Relaxed structures from a DFT study of Ca on Al's site in Al2O3 (R-3c)

They can include metastable forms and reference structures, such as a clean host or a free molecule. Learned potentials proposed many of the starting structures, and made any amorphous part.

A periodic cell (Al75CaO114, charge -1), relaxed in r2SCAN:
190
Lattice="4.7594 10.9914 -4.332 7.1392 -9.6175 -4.332 -11.8986 -1.3739 -4.332" pbc="T T T"
O -0.751 -1.503 -11.909
O 1.546 0.064 -11.929
O -0.93 1.383 -11.907
Al -0.039 -0.015 -11.072
Al -0.008 -2.748 -10.588
Al 2.356 1.32 -10.592
Al -2.388 1.383 -10.584
O -1.67 -5.362 -9.763
O 0.924 -4.107 -9.752
O -1.664 -2.845 -9.758
O -4.033 -1.258 -9.756
O -4.034 1.266 -9.753
O 5.484 1.273 -9.787
O 3.119 2.857 -9.787
O -3.836 4.118 -9.756
O -3.849 -4.112 -9.747
O 3.107 -2.868 -9.742
O 0.714 -1.27 -9.733
O 5.484 -1.275 -9.747
O -1.467 0.006 -9.747
O 3.286 -0.032 -9.694
O 0.719 1.26 -9.742
O -1.648 2.862 -9.744
O 0.913 4.131 -9.747
O -1.656 5.385 -9.745
Al -4.759 -5.487 -8.904
Al -0.014 -5.478 -8.926
Al -2.388 -1.368 -8.905
Al 2.367 -1.392 -8.891
Al 7.135 -1.374 -8.905
Al -4.765 2.749 -8.907
Al 4.759 2.748 -8.917
Al 0.002 2.751 -8.905
Al -2.389 6.866 -8.904
Al -4.751 -8.24 -8.425
Al -2.372 -4.11 -8.417
Al 2.378 -4.132 -8.425
Al -4.769 0.007 -8.418
Al 0 0.007 -8.422
Al 4.743 -0.004 -8.422
Al 9.512 -0.004 -8.422
Al -2.38 4.116 -8.423
Al 2.384 4.138 -8.422
Al -4.774 8.244 -8.417
Ca -0.001 -8.244 -8.151
O -3.104 -8.351 -7.586
O -5.492 -6.757 -7.579
O -3.341 -5.462 -7.574
O 1.458 -5.502 -7.586
O -5.505 -4.226 -7.578
O 4.033 -4.232 -7.579
O -0.718 -4.12 -7.597
O -3.11 -2.627 -7.583
O 1.662 -2.635 -7.575
O 6.406 -2.636 -7.584
O -5.673 -1.398 -7.618
O 3.841 -1.38 -7.567
O 8.588 -1.376 -7.584
O -0.927 -1.347 -7.577
O -3.113 -0.106 -7.585
O 1.644 -0.113 -7.571
O 6.403 -0.107 -7.593
O -5.488 1.496 -7.598
O -0.727 1.494 -7.584
O 4.029 1.488 -7.59
O 8.794 1.48 -7.571
O -3.295 2.749 -7.587
O 6.215 2.745 -7.59
O 1.465 2.751 -7.593
O -5.472 4.03 -7.618
O -0.727 4.013 -7.584
O 4.033 4.009 -7.59
O 8.793 4.016 -7.567
O -7.872 5.601 -7.585
O -3.107 5.589 -7.578
O 1.643 5.607 -7.567
O -5.689 6.864 -7.583
O -0.922 6.866 -7.579
O -3.119 8.081 -7.574
O -1.098 -9.89 -7.538
O -0.877 -6.47 -7.538
Al -7.139 -6.868 -6.738
Al -2.428 -6.834 -6.727
Al 2.434 -6.847 -6.727
Al -4.76 -2.742 -6.744
Al 0.006 -2.707 -6.74
Al 4.76 -2.749 -6.738
Al 9.513 -2.749 -6.738
Al -7.14 1.374 -6.672
Al -2.378 1.379 -6.738
Al 2.379 1.374 -6.741
Al 7.138 1.373 -6.741
Al -4.765 5.493 -6.744
Al -0.002 5.495 -6.738
Al 4.76 5.495 -6.741
Al -2.388 9.558 -6.727
Al 2.437 -9.611 -6.26
Al -4.776 -5.479 -6.257
Al 4.782 -5.491 -6.257
Al -0.035 -5.449 -6.26
Al -7.132 -1.373 -6.267
Al -2.377 -1.368 -6.256
Al 2.391 -1.372 -6.252
Al 7.135 -1.371 -6.257
Al -9.522 2.74 -6.267
Al 0.004 2.749 -6.257
Al 4.759 2.748 -6.261
Al -4.765 2.754 -6.267
Al -2.387 6.847 -6.257
Al 2.375 6.858 -6.252
Al 7.138 6.865 -6.257
O 0.915 -6.879 -5.455
O -6.331 0.061 -5.509
O -8.681 1.33 -5.509
O -6.407 2.73 -5.509
O 3.144 -8.13 -5.362
O 5.689 -6.866 -5.41
O -1.671 -5.578 -5.362
O 3.121 -5.605 -5.415
O 7.863 -5.6 -5.417
O -8.794 -4.025 -5.415
O -4.038 -4.006 -5.41
O 0.731 -4.001 -5.41
O 5.491 -4.007 -5.413
O -6.222 -2.756 -5.417
O 3.301 -2.752 -5.412
O -1.457 -2.732 -5.401
O -8.801 -1.513 -5.431
O -4.02 -1.495 -5.42
O 0.738 -1.481 -5.415
O 5.484 -1.486 -5.424
O -1.633 0.115 -5.426
O 3.113 0.112 -5.421
O -3.809 1.379 -5.431
O 0.926 1.374 -5.424
O 5.681 1.374 -5.428
O -1.637 2.641 -5.415
O 3.109 2.636 -5.428
O -4.022 4.233 -5.417
O 0.73 4.237 -5.424
O 5.487 4.233 -5.428
O -1.456 5.491 -5.413
O 3.3 5.491 -5.421
O 0.725 6.76 -5.412
O 5.485 6.754 -5.424
O 3.107 8.344 -5.415
O 0.928 9.61 -5.41
Al 4.781 -8.245 -4.559
Al -2.39 -4.102 -4.559
Al 2.381 -4.125 -4.573
Al -9.528 -0.021 -4.594
Al -4.738 0.003 -4.594
Al 0.009 0.003 -4.573
Al 4.762 0.003 -4.575
Al -2.373 4.116 -4.572
Al 2.381 4.117 -4.575
Al 4.758 8.234 -4.573
Al 2.391 -6.882 -4.09
Al 0.006 -2.752 -4.09
Al -4.768 -2.742 -4.093
Al 4.755 -2.745 -4.091
Al -2.374 1.361 -4.085
Al 2.39 1.378 -4.086
Al 0.004 5.498 -4.091
Al 4.757 5.484 -4.086
O 1.65 -5.393 -3.261
O 3.838 -4.126 -3.252
O 1.656 -2.866 -3.252
O -5.495 -1.261 -3.254
O 4.028 -1.269 -3.255
O -3.209 -0.067 -3.265
O 1.464 0 -3.253
O -0.721 1.259 -3.251
O 4.039 1.256 -3.266
O 1.625 2.864 -3.286
O 3.827 4.117 -3.266
O 1.646 5.389 -3.255
O -0.92 -4.116 -3.239
O -3.113 -2.871 -3.243
O -0.704 -1.272 -3.245
O -5.165 1.246 -3.206
O -3.06 2.876 -3.242
O -0.908 4.132 -3.246
Al -2.348 -1.4 -2.408
Al 2.382 -1.379 -2.406
Al 0.004 2.745 -2.412
Al 0.003 -0.006 -1.924
O 0.915 -1.392 -1.094
O -1.638 -0.121 -1.069
O 0.714 1.48 -1.088
